Relaxed structures from a DFT study of the intrinsic stacking fault on (111) in a random zinc-blende Al0.75In0.25As alloy

They can include metastable forms and reference structures, such as a clean host or a free molecule. Learned potentials proposed many of the starting structures, and made any amorphous part.

The alloy (54 Al, 72 As and 18 In atoms), relaxed in r2SCAN:
144
Lattice="12.2645 -7.0809 0 0 14.1618 0 2.0441 1.1802 20.0531" pbc="T T T"
Al 10.239 -5.862 0.414
Al 8.171 -2.381 0.363
Al 12.248 -2.404 0.41
Al 2.02 1.22 0.406
Al 6.125 1.158 0.445
In 10.202 1.152 0.399
Al 4.061 4.72 0.384
In 8.179 4.76 0.424
Al 12.275 4.761 0.449
In 2.067 8.224 0.418
Al 6.14 8.269 0.378
Al 4.14 11.797 0.459
As 8.235 -2.245 2.82
As 1.933 1.259 2.838
As 4.052 4.87 2.847
As 12.252 -2.343 2.902
As 6.262 1.146 2.912
As 12.13 4.623 2.901
As 6.038 8.192 2.854
As 10.312 8.195 2.877
As 4.217 11.724 2.915
As 10.239 1.173 3.029
As 2.001 8.252 3.035
As 8.164 4.723 3.054
Al 6.207 -1.196 3.712
In 4.094 2.402 3.727
Al 6.098 5.893 3.747
Al 4.068 9.396 3.73
In 8.179 9.457 3.714
In 2.023 12.96 3.725
Al 12.235 -4.681 3.75
Al 10.246 -1.173 3.765
Al 12.249 2.342 3.806
Al 8.225 2.358 3.802
Al 2.007 5.908 3.779
Al 10.215 5.896 3.795
As 12.253 -4.68 6.242
As 6.259 -1.272 6.175
As 6.102 5.759 6.222
As 3.973 9.366 6.18
As 10.263 -1.18 6.256
As 3.954 2.395 6.345
As 8.312 2.391 6.266
As 12.284 2.374 6.281
As 2.01 5.889 6.265
As 10.229 5.945 6.285
As 8.291 9.501 6.328
As 1.928 13.063 6.346
Al 8.199 4.725 7.025
Al 12.265 -2.362 7.115
Al 8.258 -2.342 7.124
Al 1.954 1.216 7.146
In 6.139 1.171 7.12
Al 10.292 1.159 7.08
Al 4.027 4.723 7.1
Al 12.233 4.712 7.107
Al 2.015 8.227 7.098
In 6.136 8.244 7.115
Al 10.269 8.298 7.102
In 4.078 11.793 7.156
As 8.159 4.717 9.475
As 12.279 -2.362 9.613
As 8.201 -2.304 9.609
As 10.368 1.086 9.553
As 1.966 1.152 9.632
As 12.365 4.621 9.568
As 3.958 4.677 9.565
As 2.109 8.238 9.593
As 10.234 8.428 9.572
As 5.979 1.087 9.733
As 6.137 8.446 9.722
As 4.085 11.805 9.79
Al 10.261 -1.208 10.44
In 8.199 2.285 10.431
Al 12.338 2.299 10.409
Al 3.979 2.359 10.409
Al 2.019 5.912 10.441
In 10.256 5.943 10.417
Al 12.268 -4.682 10.472
Al 6.156 -1.233 10.495
In 6.081 5.944 10.463
Al 4.063 9.464 10.524
Al 8.213 9.53 10.468
Al 2.013 12.967 10.452
As 6.258 -1.283 12.942
As 10.275 -1.207 12.924
As 12.368 2.261 12.879
As 3.935 2.448 12.852
As 2.062 5.929 12.928
As 1.871 12.896 12.912
As 12.255 -4.699 12.96
As 8.182 2.219 13.036
As 10.181 6.011 13.026
As 4.096 9.459 13.001
As 8.226 9.469 12.953
As 6.14 6.058 13.067
In 4.063 -0.032 13.674
Al 10.24 -3.528 13.791
Al 8.241 -0.102 13.796
Al 12.286 -0.035 13.765
Al 1.985 3.608 13.766
In 6.088 3.562 13.83
Al 4.061 7.122 13.817
Al 12.223 7.118 13.785
Al 8.186 7.161 13.842
Al 2.03 10.58 13.763
Al 6.179 10.572 13.783
In 10.279 3.528 13.857
As 2.039 3.703 16.239
As 12.134 7.023 16.242
As 1.912 10.538 16.23
As 10.267 -3.549 16.275
As 8.298 -0.108 16.258
As 4.095 0.015 16.264
As 12.247 -0.008 16.253
As 4.085 7.126 16.289
As 8.197 7.082 16.318
As 6.265 10.54 16.252
As 6.107 3.677 16.432
As 10.184 3.515 16.478
Al 8.241 -2.415 17.13
Al 12.257 -2.329 17.116
Al 10.233 1.139 17.119
In 1.976 1.228 17.13
Al 12.237 4.709 17.105
Al 2.011 8.217 17.065
Al 6.162 8.231 17.09
Al 10.204 8.286 17.113
In 4.085 11.733 17.123
In 6.212 1.183 17.212
Al 4.054 4.808 17.156
Al 8.168 4.757 17.184
As 12.389 4.79 19.543
As 2.045 8.115 19.517
As 6.255 8.195 19.547
As 8.172 -2.372 19.617
As 12.263 -2.355 19.611
As 10.094 1.103 19.57
As 4.063 4.732 19.63
As 8.081 4.656 19.646
As 10.247 8.411 19.584
As 2.04 1.209 19.746
As 4.112 11.919 19.741
As 6.116 1.176 19.836

The alloy (54 Al, 72 As and 18 In atoms), relaxed in r2SCAN:
144
Lattice="12.2645 -7.0809 0 0 14.1618 0 -2.0441 1.1802 20.051" pbc="T T T"
Al 10.223 -5.856 0.402
Al 4.149 -2.365 0.441
Al 8.157 -2.384 0.38
Al 6.124 1.149 0.428
Al 2.02 1.226 0.441
In 10.186 1.151 0.381
Al -0.024 4.684 0.411
Al 4.067 4.72 0.395
In 8.166 4.756 0.423
Al 6.138 8.269 0.364
Al 0.006 11.849 0.449
In 2.077 8.23 0.456
As 8.216 -2.254 2.847
As 6.047 8.195 2.835
As 4.247 -2.437 2.886
As 6.274 1.131 2.886
As 1.944 1.263 2.886
As -0.025 4.744 2.897
As 4.073 4.869 2.86
As 10.286 8.199 2.859
As -0.141 11.715 2.9
As 10.216 1.17 3.005
As 8.145 4.715 3.053
As 2.028 8.262 3.086
Al -0.061 2.398 3.73
In 4.138 2.397 3.74
In 2.05 12.931 3.699
In 8.165 -4.713 3.754
Al 6.198 -1.182 3.752
Al 10.226 -1.167 3.764
Al 8.209 2.352 3.807
Al 2.011 5.888 3.768
Al 6.109 5.922 3.773
Al 10.189 5.902 3.765
Al -0.042 9.418 3.762
Al 4.118 9.42 3.751
As 6.186 -1.17 6.247
As -0.147 2.395 6.206
As 2.026 5.734 6.236
As 10.106 5.992 6.234
As -0.124 9.373 6.207
As 4.223 9.502 6.214
As 10.192 -1.187 6.255
As 8.195 2.364 6.281
As 6.125 5.946 6.269
As 2.165 12.89 6.309
As 8.163 -4.681 6.383
As 4.236 2.395 6.362
Al 4.196 -2.364 7.121
Al 8.185 -2.339 7.137
Al 10.19 1.142 7.107
In 2.021 1.203 7.119
Al 6.217 1.151 7.109
Al -0.065 4.7 7.072
Al 4.121 4.73 7.064
Al 8.153 4.723 7.063
In 2.071 8.248 7.071
Al 6.153 8.29 7.114
Al 10.161 8.282 7.131
In -0.05 11.799 7.174
As 8.286 4.627 9.536
As -0.131 4.663 9.545
As 4.076 4.726 9.506
As 8.195 -2.353 9.628
As 4.126 -2.319 9.608
As 6.285 1.081 9.575
As 10.286 1.152 9.599
As 10.16 8.223 9.619
As 6.132 8.423 9.579
As 1.88 1.099 9.734
As 2.055 8.451 9.69
As -0.018 11.804 9.802
Al 8.185 -4.687 10.45
Al 10.204 -1.174 10.444
In 4.107 2.284 10.43
Al 8.256 2.307 10.406
Al -0.112 2.359 10.425
In 6.184 5.941 10.425
In 1.981 5.952 10.45
Al 6.175 -1.213 10.456
Al 10.185 5.886 10.459
Al -0.02 9.459 10.516
Al 4.119 9.523 10.48
Al 2.067 12.928 10.472
As 8.168 -4.701 12.946
As 6.186 -1.207 12.935
As 10.243 -1.154 12.93
As 8.282 2.267 12.876
As -0.16 2.449 12.863
As 10.043 5.816 12.916
As 2.169 12.877 12.924
As 4.09 2.218 13.036
As 6.097 6.01 13.032
As 0.009 9.455 12.996
As 4.134 9.466 12.959
As 2.045 6.06 13.056
In -0.024 14.126 13.671
Al 6.155 -3.532 13.784
Al 10.156 -3.473 13.773
Al 4.147 -0.103 13.793
Al 8.203 -0.031 13.762
Al 10.21 3.499 13.763
In 1.998 3.566 13.826
Al -0.027 7.122 13.822
Al 8.137 7.122 13.789
Al 4.094 7.156 13.838
Al 2.087 10.574 13.78
In 6.19 3.525 13.857
As 10.216 -3.375 16.246
As 10.093 3.458 16.231
As 8.054 7.028 16.246
As 2.178 10.539 16.249
As 6.185 -3.551 16.267
As 4.207 -0.107 16.251
As 0.009 0.01 16.263
As 8.168 -0.005 16.252
As -0.001 7.124 16.295
As 4.108 7.08 16.313
As 2.02 3.679 16.429
As 6.1 3.514 16.478
In 10.16 -5.85 17.138
Al 8.167 -2.325 17.116
Al 6.146 1.133 17.108
Al 10.194 1.141 17.074
Al 8.151 4.712 17.103
Al 2.073 8.231 17.091
Al 6.116 8.283 17.105
In 0 11.73 17.131
Al 4.157 11.746 17.116
In 2.121 1.185 17.209
Al -0.032 4.807 17.166
Al 4.081 4.756 17.178
As 10.228 1.046 19.529
As 8.294 4.795 19.541
As 2.161 8.194 19.55
As 8.163 -2.347 19.611
As 5.998 1.091 19.557
As -0.027 4.734 19.646
As 3.987 4.65 19.638
As 6.152 8.405 19.572
As 4.085 11.787 19.6
As 0.021 11.918 19.75
As 10.215 -5.861 19.758
As 2.018 1.179 19.831

The alloy (54 Al, 72 As and 18 In atoms), relaxed in r2SCAN:
144
Lattice="12.2645 -7.0809 0 0 14.1618 0 0 -2.3603 20.0515" pbc="T T T"
Al 6.143 8.271 0.347
Al 10.23 -5.859 0.413
Al 8.164 -2.387 0.38
Al 12.24 -2.408 0.4
Al 2.019 1.221 0.417
Al 6.129 1.154 0.435
In 10.193 1.152 0.405
Al 4.069 4.715 0.4
In 8.18 4.754 0.415
In 2.071 8.234 0.443
Al 0.01 11.847 0.434
Al 4.144 -2.363 0.476
As 8.225 -2.259 2.845
As 6.051 8.202 2.809
As 10.3 -5.962 2.878
As 4.225 -2.432 2.938
As 12.238 -2.348 2.882
As 6.272 1.146 2.895
As 1.934 1.265 2.851
As 12.123 4.633 2.879
As 4.072 4.867 2.87
As 10.223 1.179 3.038
As 8.167 4.721 3.044
As 2.011 8.274 3.069
In 2.011 -1.207 3.721
Al 6.212 -1.177 3.741
In 4.112 2.387 3.738
Al 1.994 5.902 3.731
Al 6.128 5.93 3.729
Al 4.113 9.391 3.742
In 8.167 -4.722 3.754
Al 12.223 -4.683 3.751
Al 10.241 -1.173 3.761
Al 8.208 2.368 3.825
Al 12.229 2.362 3.794
Al 10.211 5.898 3.783
As 12.23 -4.717 6.245
As 10.241 -1.185 6.25
As 6.283 -1.147 6.22
As 1.918 5.804 6.181
As 6.244 5.972 6.199
As 4.216 9.348 6.198
As 1.91 -1.148 6.343
As 8.177 2.396 6.306
As 12.145 2.45 6.256
As 10.22 5.948 6.267
As 8.214 -4.711 6.385
As 4.079 2.213 6.357
Al 10.24 -5.897 7.136
In 4.109 -2.359 7.106
Al 8.247 -2.361 7.102
Al 12.226 -2.399 7.108
Al 1.968 1.18 7.107
Al 6.174 1.158 7.065
Al 10.203 1.166 7.071
In 4.113 4.732 7.109
Al 12.181 4.742 7.144
Al 8.207 4.769 7.072
In 2.012 8.25 7.126
Al 6.201 8.254 7.135
As 10.332 1.079 9.541
As 6.126 1.159 9.507
As 10.244 -5.905 9.628
As 8.323 -2.442 9.57
As 1.903 1.131 9.572
As 0.061 4.695 9.6
As 12.186 4.681 9.628
As 8.177 4.892 9.55
As 6.152 8.3 9.617
As 3.939 -2.453 9.722
As 4.097 4.916 9.718
As 2.034 8.264 9.767
Al 8.216 -4.75 10.433
Al 1.933 -1.189 10.407
Al 10.296 -1.233 10.414
Al 12.235 2.339 10.449
In 4.034 2.405 10.446
In 8.227 2.405 10.405
Al 12.239 -4.71 10.457
In 6.151 -1.266 10.46
Al 2.018 5.927 10.517
Al 10.22 5.931 10.462
Al 6.168 5.983 10.483
Al 4.105 9.385 10.482
As 1.887 -1.098 12.85
As 8.229 -4.748 12.92
As 10.325 -1.275 12.883
As 12.091 2.271 12.908
As 0.017 2.389 12.939
As 4.209 9.335 12.932
As 8.14 2.471 13.017
As 2.052 5.918 12.996
As 6.182 5.923 12.961
As 10.208 5.917 12.953
As 6.131 -1.326 13.057
As 4.092 2.518 13.055
In 2.018 10.586 13.675
Al 12.203 -7.016 13.765
Al 6.192 -3.65 13.796
Al 10.239 -3.573 13.766
In 4.035 0.026 13.829
Al 12.253 -0.042 13.766
Al 2.018 3.583 13.819
Al 6.141 3.614 13.839
Al 10.181 3.576 13.782
Al 4.133 7.03 13.781
Al 8.197 7.093 13.787
In 8.234 -0.011 13.855
As 12.26 -6.914 16.239
As 12.139 -0.079 16.232
As 10.095 3.484 16.238
As 6.253 -3.646 16.256
As 10.207 -3.544 16.255
As 6.153 3.542 16.315
As 2.041 3.588 16.292
As 4.223 6.999 16.251
As 8.223 7.075 16.27
As 2.051 10.639 16.264
As 4.063 0.139 16.432
As 8.142 -0.024 16.478
Al 10.21 -5.867 17.113
Al 8.19 -2.403 17.117
Al 12.234 -2.398 17.074
Al 10.195 1.169 17.1
Al 4.116 4.69 17.093
Al 8.163 4.745 17.102
In 12.197 4.774 17.129
In 2.047 8.195 17.127
Al 6.196 8.211 17.126
In 4.167 -2.357 17.214
Al 6.124 1.218 17.18
Al 2.012 1.27 17.16
As 10.346 1.244 19.535
As 0.003 4.581 19.529
As 10.208 -5.896 19.606
As 8.05 -2.447 19.569
As 6.037 1.112 19.64
As 2.021 1.193 19.637
As 4.204 4.65 19.552
As 8.205 4.864 19.57
As 6.125 8.254 19.611
As 12.256 4.757 19.746
As 2.073 8.382 19.746
As 4.069 -2.366 19.839

The alloy (54 Al, 72 As and 18 In atoms), relaxed in r2SCAN:
144
Lattice="12.2645 -7.0809 0 0 14.1618 0 -2.0441 1.1802 20.0525" pbc="T T T"
Al 10.232 -5.864 0.427
Al 4.146 -2.355 0.443
Al 8.165 -2.391 0.363
In 10.191 1.147 0.392
Al 2.023 1.234 0.423
Al 6.124 1.154 0.442
Al -0.022 4.676 0.414
Al 4.066 4.729 0.398
In 8.186 4.749 0.419
Al 6.144 8.268 0.36
Al 0.008 11.839 0.437
In 2.078 8.232 0.461
As 8.223 -2.264 2.823
As 6.047 8.194 2.831
As 4.224 -2.411 2.893
As 6.261 1.142 2.907
As 1.945 1.282 2.861
As -0.027 4.729 2.902
As 4.064 4.891 2.866
As 10.296 8.189 2.893
As -0.143 11.698 2.883
As 10.218 1.165 3.021
As 8.172 4.706 3.047
As 2.024 8.273 3.091
Al 6.211 -1.191 3.72
In 4.121 2.423 3.739
Al 6.136 5.906 3.739
Al 4.116 9.437 3.722
In 8.163 9.447 3.744
In 2.012 12.961 3.681
Al 10.227 -1.18 3.752
Al 8.211 2.348 3.811
Al -0.045 2.389 3.759
Al 1.989 5.904 3.765
Al 10.213 5.881 3.789
Al -0.04 9.417 3.78
As 6.277 -1.242 6.187
As 10.192 -1.223 6.233
As -0.042 2.355 6.248
As 1.901 5.853 6.228
As 6.271 5.858 6.208
As -0.13 9.381 6.231
As 4.224 9.545 6.16
As 1.923 -1.095 6.283
As 8.18 2.325 6.28
As 10.24 5.886 6.268
As 8.206 -4.732 6.367
As 4.094 2.524 6.356
In 4.097 7.083 7.021
Al 6.202 -3.529 7.127
Al 10.222 -3.533 7.112
Al -0.058 0.032 7.139
In 4.143 0.002 7.086
Al 8.209 -0.02 7.092
Al 1.969 3.545 7.081
Al 10.189 3.536 7.103
Al 6.198 3.556 7.086
Al -0.093 7.065 7.06
Al 8.236 7.079 7.085
In 2.019 10.6 7.122
As 1.921 3.488 9.538
As 6.259 3.481 9.545
As -0.172 7.177 9.537
As 10.203 -3.495 9.593
As 8.154 -0.028 9.584
As 10.228 3.556 9.59
As 4.083 7.221 9.622
As 8.329 7.173 9.551
As 6.153 10.608 9.619
As 0.011 14.144 9.638
As 4.113 -0.211 9.688
As 2.028 10.578 9.749
Al 8.204 -4.688 10.437
Al 10.18 -1.161 10.435
In 4.088 2.291 10.425
Al 8.239 2.312 10.408
Al -0.076 2.354 10.396
In 6.196 5.94 10.447
Al 10.229 5.888 10.424
In 1.961 5.956 10.445
Al 6.183 -1.239 10.479
Al -0.042 9.456 10.472
Al 4.116 9.494 10.506
Al 2.034 12.926 10.464
As -0.144 2.44 12.849
As 8.177 -4.709 12.942
As 10.237 -1.154 12.929
As 8.277 2.255 12.886
As 10.061 5.803 12.895
As 2.144 12.892 12.928
As 6.194 -1.216 12.959
As 4.074 2.227 13.036
As 0.006 9.459 12.965
As 4.137 9.465 12.985
As 6.102 6.007 13.055
As 2.04 6.075 13.057
In -0.035 14.133 13.702
Al 6.165 -3.541 13.798
Al 10.168 -3.479 13.757
Al 4.139 -0.1 13.781
Al 8.203 -0.037 13.783
Al 10.21 3.492 13.755
In 1.991 3.581 13.834
Al -0.035 7.132 13.813
Al 8.154 7.113 13.779
Al 2.078 10.581 13.77
In 6.184 3.518 13.861
Al 4.095 7.156 13.853
As 10.22 -3.376 16.235
As 4.205 -0.106 16.245
As 10.094 3.456 16.224
As 8.059 7.025 16.239
As 2.173 10.543 16.241
As 6.186 -3.554 16.278
As 0.001 0.016 16.287
As 8.167 -0.006 16.27
As -0.005 7.134 16.287
As 4.107 7.081 16.327
As 2.017 3.687 16.435
As 6.094 3.512 16.482
In 10.151 -5.843 17.148
Al 8.173 -2.332 17.119
Al 6.142 1.133 17.116
Al 10.193 1.143 17.082
Al 8.152 4.707 17.093
Al 2.07 8.237 17.09
Al 6.123 8.28 17.11
In -0.002 11.728 17.131
Al 4.152 11.747 17.114
In 2.124 1.19 17.207
Al -0.035 4.817 17.16
Al 4.08 4.758 17.19
As 10.232 1.042 19.538
As 8.303 4.781 19.528
As 2.162 8.2 19.549
As 8.173 -2.361 19.613
As 5.999 1.092 19.566
As -0.022 4.742 19.638
As 6.164 8.401 19.58
As 4.083 11.788 19.6
As 3.992 4.655 19.652
As 0.027 11.916 19.747
As 10.218 -5.865 19.765
As 2.024 1.185 19.829

The alloy (54 Al, 72 As and 18 In atoms), relaxed in r2SCAN:
144
Lattice="12.2645 -7.0809 0 0 14.1618 0 0 -2.3603 20.0511" pbc="T T T"
Al 10.234 -5.861 0.418
Al 8.163 -2.388 0.379
Al 12.243 -2.404 0.404
Al 2.023 1.231 0.419
In 10.19 1.15 0.406
Al 4.066 4.729 0.387
In 8.182 4.752 0.414
Al 6.142 8.272 0.356
Al 0.007 11.839 0.444
Al 4.145 -2.357 0.455
Al 6.123 1.155 0.451
In 2.074 8.232 0.45
As 8.223 -2.268 2.843
As 6.047 8.201 2.824
As 10.307 -5.972 2.881
As 4.224 -2.425 2.909
As 12.246 -2.351 2.89
As 6.258 1.138 2.919
As 1.946 1.273 2.856
As 12.118 4.61 2.892
As 4.067 4.888 2.85
As 10.215 1.162 3.037
As 8.169 4.706 3.041
As 2.019 8.268 3.077
In 8.174 -4.729 3.745
Al 12.228 -4.687 3.747
In 2.011 -1.21 3.686
Al 6.206 -1.194 3.741
In 4.113 2.425 3.735
Al 1.999 5.904 3.749
Al 6.132 5.916 3.717
Al 4.107 9.417 3.734
Al 10.24 -1.187 3.756
Al 12.227 2.327 3.791
Al 8.205 2.354 3.824
Al 10.206 5.886 3.779
As 12.236 -4.712 6.233
As 6.264 -1.244 6.214
As 10.22 -1.233 6.237
As 12.142 2.284 6.245
As 1.92 5.859 6.208
As 6.26 5.883 6.178
As 4.205 9.505 6.178
As 1.914 -1.1 6.288
As 8.173 2.345 6.298
As 10.228 5.903 6.255
As 8.222 -4.755 6.368
As 4.078 2.545 6.35
Al 12.194 -7.028 7.11
Al 6.201 -3.567 7.086
Al 10.234 -3.55 7.115
In 4.122 0.03 7.087
Al 8.233 -0.023 7.058
Al 12.208 -0.036 7.082
Al 1.96 3.574 7.098
Al 6.175 3.599 7.059
Al 10.207 3.558 7.081
In 4.098 7.049 7.1
Al 8.216 7.057 7.116
In 2.018 10.6 7.147
As 6.137 -3.738 9.545
As 8.297 -0.069 9.524
As 10.379 3.648 9.545
As 6.144 3.696 9.507
As 12.234 -7.03 9.595
As 10.203 -3.56 9.599
As 1.866 3.642 9.567
As 0.005 7.094 9.575
As 8.2 7.054 9.61
As 3.992 -0.055 9.692
As 4.069 7.046 9.733
As 2.066 10.59 9.784
Al 8.199 -4.77 10.422
Al 1.954 -1.176 10.434
Al 10.282 -1.221 10.406
Al 12.258 2.335 10.44
In 8.233 2.405 10.407
In 4.037 2.453 10.438
Al 12.219 -4.702 10.454
In 6.163 -1.285 10.454
Al 1.999 5.927 10.474
Al 6.158 5.943 10.475
Al 10.244 5.936 10.453
Al 4.113 9.384 10.477
As 8.226 -4.755 12.918
As 10.321 -1.281 12.883
As 1.885 -1.095 12.881
As 12.093 2.258 12.908
As 0.014 2.388 12.942
As 4.213 9.35 12.937
As 8.136 2.466 13.023
As 2.05 5.93 12.968
As 6.178 5.915 12.961
As 10.217 5.913 12.952
As 6.132 -1.331 13.058
As 4.092 2.552 13.053
In 2.013 10.583 13.691
Al 12.2 -7.015 13.78
Al 6.197 -3.65 13.805
Al 10.234 -3.577 13.768
In 4.042 0.047 13.814
Al 12.251 -0.05 13.763
Al 2.011 3.599 13.811
Al 10.183 3.568 13.778
Al 4.132 7.037 13.767
Al 8.198 7.085 13.779
In 8.234 -0.016 13.861
Al 6.144 3.616 13.853
As 12.139 -0.087 16.23
As 10.098 3.481 16.237
As 4.22 6.999 16.239
As 12.257 -6.917 16.251
As 6.254 -3.651 16.262
As 10.204 -3.548 16.259
As 6.155 3.539 16.325
As 2.038 3.591 16.285
As 8.225 7.069 16.265
As 2.05 10.632 16.279
As 4.065 0.146 16.421
As 8.141 -0.029 16.482
Al 10.207 -5.87 17.119
Al 8.189 -2.406 17.124
Al 12.232 -2.401 17.077
Al 10.197 1.165 17.097
Al 4.116 4.694 17.085
Al 8.166 4.743 17.107
In 12.197 4.769 17.141
In 2.045 8.186 17.131
Al 6.197 8.203 17.121
In 4.168 -2.349 17.206
Al 6.125 1.215 17.187
Al 2.013 1.273 17.154
As 10.346 1.243 19.532
As 0.004 4.585 19.533
As 4.205 4.662 19.542
As 10.21 -5.895 19.613
As 8.043 -2.445 19.576
As 6.035 1.113 19.648
As 2.022 1.2 19.63
As 8.206 4.866 19.576
As 6.126 8.251 19.606
As 2.071 8.38 19.748
As 4.069 -2.357 19.83
As 12.261 4.754 19.759

The alloy (54 Al, 72 As and 18 In atoms), relaxed in r2SCAN:
144
Lattice="12.2645 -7.0809 0 0 14.1618 0 2.0441 1.1802 20.0528" pbc="T T T"
Al 8.163 -2.387 0.37
Al 12.24 -2.406 0.399
In 10.186 1.146 0.403
Al 2.019 1.229 0.412
Al 6.122 1.155 0.445
Al 4.064 4.727 0.389
In 8.182 4.75 0.428
Al 12.271 4.754 0.445
Al 6.142 8.268 0.362
Al 10.233 8.297 0.428
Al 4.144 11.802 0.441
In 2.076 8.23 0.45
As 8.223 -2.252 2.831
As 1.941 1.276 2.847
As 6.054 8.193 2.832
As 12.243 -2.348 2.883
As 6.259 1.142 2.911
As 12.13 4.614 2.896
As 4.067 4.883 2.854
As 10.304 8.192 2.895
As 4.229 11.737 2.89
As 10.216 1.166 3.034
As 8.173 4.707 3.059
As 2.03 8.266 3.079
Al 12.228 -4.68 3.748
Al 6.199 -1.189 3.728
In 4.11 2.415 3.728
Al 1.996 5.898 3.749
Al 6.127 5.905 3.738
Al 4.119 9.423 3.726
In 8.17 9.455 3.738
In 2.029 12.958 3.678
Al 10.239 -1.183 3.754
Al 8.203 2.35 3.829
Al 12.234 2.324 3.782
Al 10.218 5.884 3.794
As 12.241 -4.703 6.234
As 6.247 -1.24 6.198
As 10.212 -1.235 6.234
As 12.148 2.272 6.233
As 1.909 5.843 6.207
As 6.242 5.861 6.206
As 4.221 9.524 6.167
As 8.162 2.325 6.304
As 4.07 2.517 6.34
As 10.242 5.894 6.277
As 1.946 13.068 6.279
As 8.211 9.442 6.36
Al 8.211 7.086 7.05
Al 10.239 -3.546 7.123
Al 8.214 -0.049 7.06
Al 12.2 -0.046 7.08
Al 10.204 3.524 7.071
Al 1.976 3.561 7.114
Al 6.154 3.559 7.082
In 4.072 7.073 7.07
Al 12.231 7.141 7.09
In 2.023 10.602 7.114
Al 6.193 10.626 7.122
In 4.135 0.023 7.157
As 8.19 -0.204 9.525
As 6.031 3.501 9.537
As 10.34 3.48 9.533
As 8.173 7.213 9.499
As 10.252 -3.556 9.613
As 12.236 -0.025 9.575
As 2.011 3.585 9.597
As 12.413 7.193 9.556
As 6.109 10.596 9.61
As 3.916 7.183 9.686
As 2.051 10.633 9.739
As 4.12 -0.023 9.793
Al 10.244 -1.226 10.43
In 8.179 2.267 10.404
Al 12.304 2.302 10.434
Al 4.022 2.38 10.405
In 10.269 5.95 10.42
Al 8.187 9.488 10.427
Al 12.287 -4.684 10.465
Al 6.167 -1.249 10.453
Al 1.978 5.912 10.465
In 6.09 5.959 10.457
Al 4.08 9.484 10.514
Al 2.038 12.985 10.472
As 6.258 -1.282 12.917
As 10.268 -1.211 12.922
As 12.355 2.252 12.906
As 3.943 2.461 12.857
As 8.216 9.455 12.927
As 1.876 12.899 12.934
As 12.262 -4.705 12.96
As 8.162 2.21 13.018
As 2.048 5.929 12.953
As 10.184 6.009 13.033
As 4.115 9.477 12.998
As 6.145 6.075 13.066
In 4.073 -0.023 13.68
Al 10.235 -3.539 13.769
Al 8.234 -0.106 13.788
Al 12.272 -0.041 13.788
Al 1.987 3.607 13.778
In 6.092 3.579 13.833
Al 4.06 7.134 13.808
Al 12.226 7.117 13.794
Al 8.19 7.163 13.849
Al 2.032 10.577 13.762
Al 6.191 10.579 13.781
In 10.259 3.52 13.855
As 8.297 -0.105 16.249
As 2.042 3.7 16.249
As 12.139 7.023 16.25
As 1.917 10.535 16.23
As 6.273 10.545 16.248
As 10.267 -3.554 16.259
As 4.1 0.016 16.271
As 12.248 -0.011 16.272
As 4.085 7.133 16.284
As 8.2 7.087 16.324
As 6.112 3.686 16.433
As 10.18 3.513 16.478
Al 8.247 -2.413 17.121
Al 12.252 -2.337 17.117
Al 10.229 1.136 17.12
In 1.98 1.226 17.142
Al 12.238 4.705 17.1
Al 2.014 8.221 17.078
Al 6.161 8.236 17.088
Al 10.209 8.286 17.115
In 4.089 11.73 17.123
In 6.215 1.19 17.209
Al 4.056 4.815 17.155
Al 8.171 4.762 17.19
As 12.386 4.78 19.537
As 2.048 8.124 19.534
As 6.249 8.198 19.545
As 8.172 -2.374 19.604
As 12.252 -2.363 19.612
As 10.083 1.095 19.57
As 4.064 4.739 19.63
As 10.249 8.403 19.585
As 8.079 4.655 19.651
As 4.112 11.916 19.742
As 2.037 1.209 19.76
As 6.11 1.182 19.83
